Relaxed crystal structures

CuPtF6 (P-1), relaxed in r2SCAN+U:
{"group": "P-1", "cell": {"a": 4.925, "b": 4.92, "c": 9.668, "alpha": 75.08, "beta": 74.49, "gamma": 60.11}, "sites": [["Cu", "1a", 0, 0, 0], ["Cu", "1h", 0.5, 0.5, 0.5], ["Pt", "2i", 0.2347, 0.2793, 0.2499], ["F", "2i", 0.0398, 0.3521, 0.8751], ["F", "2i", 0.138, 0.7561, 0.6258], ["F", "2i", 0.2057, 0.5511, 0.374], ["F", "2i", 0.2687, 0.0024, 0.1278], ["F", "2i", 0.3975, 0.6931, 0.8721], ["F", "2i", 0.5041, 0.9171, 0.3709]]}
